Relaxed crystal structures

KTlC4 (P-3m1), relaxed in r2SCAN:
{"group": "P-3m1", "cell": {"a": 4.954, "c": 10.778}, "sites": [["K", "2c", 0, 0, 0.2693], ["Tl", "2d", "1/3", "2/3", 0.4799], ["C", "2d", "1/3", "2/3", 0.0001], ["C", "6i", 0.1668, 0.8332, 0]]}

K3AuHgC16 (P-6m2), relaxed in r2SCAN:
{"group": "P-6m2", "cell": {"a": 4.937, "c": 15.306}, "sites": [["K", "1a", 0, 0, 0], ["K", "2g", 0, 0, 0.3652], ["Au", "1d", "1/3", "2/3", 0.5], ["Hg", "1f", "2/3", "1/3", 0.5], ["C", "2h", "1/3", "2/3", 0.1712], ["C", "2i", "2/3", "1/3", 0.1713], ["C", "6n", 0.1667, 0.8333, 0.1728], ["C", "6n", 0.8333, 0.1667, 0.1728]]}

K4HgC16 (P-3m1), relaxed in PBEsol:
{"group": "P-3m1", "cell": {"a": 4.945, "c": 18.787}, "sites": [["K", "2d", "1/3", "2/3", 0.0971], ["K", "2d", "1/3", "2/3", 0.3925], ["Hg", "1b", 0, 0, 0.5], ["C", "2c", 0, 0, 0.2432], ["C", "2d", "2/3", "1/3", 0.2432], ["C", "6i", 0.5001, 0.4999, 0.2431], ["C", "6i", 0.1665, 0.8335, 0.2431]]}

K4SrHg4C24 (P6/mmm), relaxed in PBEsol:
{"group": "P6/mmm", "cell": {"a": 4.953, "c": 25.064}, "sites": [["Sr", "1a", 0, 0, 0], ["K", "2e", 0, 0, 0.209], ["K", "2e", 0, 0, 0.3865], ["Hg", "4h", "1/3", "2/3", 0.298], ["C", "4h", "1/3", "2/3", 0.0944], ["C", "12o", 0.167, 0.334, 0.0961], ["C", "2d", "1/3", "2/3", 0.5], ["C", "6m", 0.1668, 0.3336, 0.5]]}

Cs4HgC16 (P-3m1), relaxed in PBEsol:
{"group": "P-3m1", "cell": {"a": 4.953, "c": 21.473}, "sites": [["Cs", "2d", "1/3", "2/3", 0.1072], ["Cs", "2d", "1/3", "2/3", 0.3869], ["Hg", "1b", 0, 0, 0.5], ["C", "2c", 0, 0, 0.2446], ["C", "2d", "2/3", "1/3", 0.2446], ["C", "6i", 0.4999, 0.5001, 0.245], ["C", "6i", 0.1668, 0.8332, 0.245]]}

Cs4CdC16 (P-3m1), relaxed in PBEsol:
{"group": "P-3m1", "cell": {"a": 4.953, "c": 21.788}, "sites": [["Cs", "2d", "1/3", "2/3", 0.1061], ["Cs", "2d", "1/3", "2/3", 0.3812], ["Cd", "1b", 0, 0, 0.5], ["C", "2c", 0, 0, 0.2413], ["C", "2d", "2/3", "1/3", 0.2413], ["C", "6i", 0.4999, 0.5001, 0.2417], ["C", "6i", 0.1668, 0.8332, 0.2417]]}

Cs4MgC16 (P-3m1), relaxed in r2SCAN:
{"group": "P-3m1", "cell": {"a": 4.95, "c": 23.217}, "sites": [["Cs", "2d", "1/3", "2/3", 0.1027], ["Cs", "2d", "1/3", "2/3", 0.3667], ["Mg", "1b", 0, 0, 0.5], ["C", "2c", 0, 0, 0.2327], ["C", "2d", "2/3", "1/3", 0.2322], ["C", "6i", 0.4999, 0.5001, 0.2328], ["C", "6i", 0.1668, 0.8332, 0.2329]]}

K3AuC14 (P2), relaxed in PBEsol:
{"group": "P2", "cell": {"a": 6.528, "b": 9.393, "c": 6.528, "beta": 120.07}, "sites": [["Au", "1a", 0, 0.5, 0], ["K", "1b", 0, 0.6972, 0.5], ["K", "1c", 0.5, 0.3016, 0], ["K", "1d", 0.5, 0.5032, 0.5], ["C", "2e", 0.1904, -0.0012, 0.2379], ["C", "2e", 0.2378, -0.0021, 0.0477], ["C", "2e", 0.0474, -0.0003, 0.8097], ["C", "2e", 0.381, -0.0017, 0.4761], ["C", "2e", 0.476, -0.0038, 0.0953], ["C", "2e", 0.0952, 0.0019, 0.6192], ["C", "2e", 0.3335, -0.0012, 0.6666]]}

Rb4HgC16 (P-3m1), relaxed in r2SCAN:
{"group": "P-3m1", "cell": {"a": 4.923, "c": 22.019}, "sites": [["Rb", "2d", "1/3", "2/3", 0.2102], ["Rb", "2d", "2/3", "1/3", 0.3987], ["Hg", "1b", 0, 0, 0.5], ["C", "2c", 0, 0, 0.0763], ["C", "2d", "2/3", "1/3", 0.0761], ["C", "6i", 0.5, 0.5, 0.0757], ["C", "6i", 0.1666, 0.8334, 0.0757]]}

Cs4CdC16 (P-3m1), relaxed in r2SCAN:
{"group": "P-3m1", "cell": {"a": 4.931, "c": 24.611}, "sites": [["Cs", "2d", "1/3", "2/3", 0.1936], ["Cs", "2d", "2/3", "1/3", 0.3936], ["Cd", "1b", 0, 0, 0.5], ["C", "2c", 0, 0, 0.068], ["C", "2d", "2/3", "1/3", 0.0681], ["C", "6i", 0.5, 0.5, 0.0676], ["C", "6i", 0.1667, 0.8333, 0.0676]]}
